Relaxed surfaces of Tb3ThN4 (Cmmm)

Miller indices refer to the conventional cell with roughly a = 7.1 Å, b = 10.0 Å, c = 3.6 Å. A slab's termination, or an adsorbate's site, needn't be the most stable one. Unless it was free, the lattice is the bulk crystal's, which may come from another functional.

A (201) slab (12 N, 9 Tb and 3 Th atoms), relaxed in RPBE:
24
Lattice="7.1312 0 0 0.0192 7.1311 0 0 0 20.6743" pbc="T T F"
Th 0.02 0.02 7.781
Tb 3.559 0.028 7.948
N 1.78 1.775 7.894
N 5.386 1.759 7.893
Tb 3.558 3.548 7.942
Tb 0.037 3.559 7.948
N 1.773 5.381 7.893
N 5.407 5.392 7.901
N 0.012 0.012 10.289
N 3.565 0.009 10.337
Tb 1.792 1.787 10.337
Tb 5.357 1.787 10.337
N 0.018 3.565 10.337
Tb 1.801 5.352 10.337
Th 5.367 5.352 10.337
N 3.571 3.562 10.385
Tb 0.026 0.025 12.732
Tb 3.546 0.014 12.726
Tb 0.024 3.546 12.726
N 1.803 1.799 12.781
N 5.328 1.815 12.782
N 1.829 5.323 12.782
N 5.327 5.313 12.773
Th 3.563 3.553 12.893

A (201) slab with H added as an adsorbate (1 H, 12 N, 9 Tb and 3 Th atoms), relaxed in RPBE with the first 16 atoms held:
25
Lattice="7.1312 0 0 0.0192 7.1311 0 0 0 20.6743" pbc="T T F"
Th 0.02 0.02 6.531
N 1.78 1.775 6.644
N 5.386 1.759 6.643
N 1.773 5.381 6.643
Tb 3.559 0.028 6.698
Tb 3.558 3.548 6.692
Tb 0.037 3.559 6.698
N 5.407 5.392 6.651
N 0.012 0.012 9.039
N 3.565 0.009 9.087
Tb 1.792 1.787 9.087
Tb 5.357 1.787 9.087
N 0.018 3.565 9.087
N 3.571 3.562 9.135
Tb 1.801 5.352 9.087
Th 5.367 5.352 9.087
N 1.816 1.668 11.404
N 1.861 5.465 11.408
Tb 0.091 0.021 11.488
Tb 3.551 0.024 11.471
N 5.315 1.864 11.532
N 5.309 5.25 11.507
Tb 7.14 3.534 11.651
Th 3.463 3.565 11.762
H 1.574 3.554 13.324

A (201) slab with H added as an adsorbate (1 H, 12 N, 9 Tb and 3 Th atoms), relaxed in RPBE with the first 16 atoms held:
25
Lattice="7.1312 0 0 0.0192 7.1311 0 0 0 20.6743" pbc="T T F"
Th 0.02 0.02 6.531
N 1.78 1.775 6.644
N 5.386 1.759 6.643
N 1.773 5.381 6.643
Tb 3.559 0.028 6.698
Tb 3.558 3.548 6.692
Tb 0.037 3.559 6.698
N 5.407 5.392 6.651
N 0.012 0.012 9.039
N 3.565 0.009 9.087
Tb 1.792 1.787 9.087
Tb 5.357 1.787 9.087
N 0.018 3.565 9.087
N 3.571 3.562 9.135
Tb 1.801 5.352 9.087
Th 5.367 5.352 9.087
Tb 0.024 0.023 11.525
Tb 3.543 0.023 11.514
N 1.796 1.788 11.488
N 5.357 1.799 11.492
Tb 0.031 3.545 11.514
N 5.366 5.346 11.474
N 1.815 5.351 11.489
Th 3.567 3.557 11.846
H 3.541 3.551 14.044

A (201) slab with H added as an adsorbate (1 H, 12 N, 9 Tb and 3 Th atoms), relaxed in RPBE with the first 16 atoms held:
25
Lattice="7.1312 0 0 0.0192 7.1311 0 0 0 20.6743" pbc="T T F"
Th 0.02 0.02 6.531
N 1.78 1.775 6.644
N 5.386 1.759 6.643
N 1.773 5.381 6.643
Tb 3.559 0.028 6.698
Tb 3.558 3.548 6.692
Tb 0.037 3.559 6.698
N 5.407 5.392 6.651
N 0.012 0.012 9.039
N 3.565 0.009 9.087
Tb 1.792 1.787 9.087
Tb 5.357 1.787 9.087
N 0.018 3.565 9.087
N 3.571 3.562 9.135
Tb 1.801 5.352 9.087
Th 5.367 5.352 9.087
N 1.798 1.94 11.402
N 1.826 5.168 11.407
N 5.322 1.768 11.528
Tb 0.045 3.548 11.467
N 5.313 5.367 11.504
Tb 3.493 0.006 11.634
Th 3.543 3.545 11.646
Tb 0.074 0.03 11.668
H 1.753 0.008 13.232
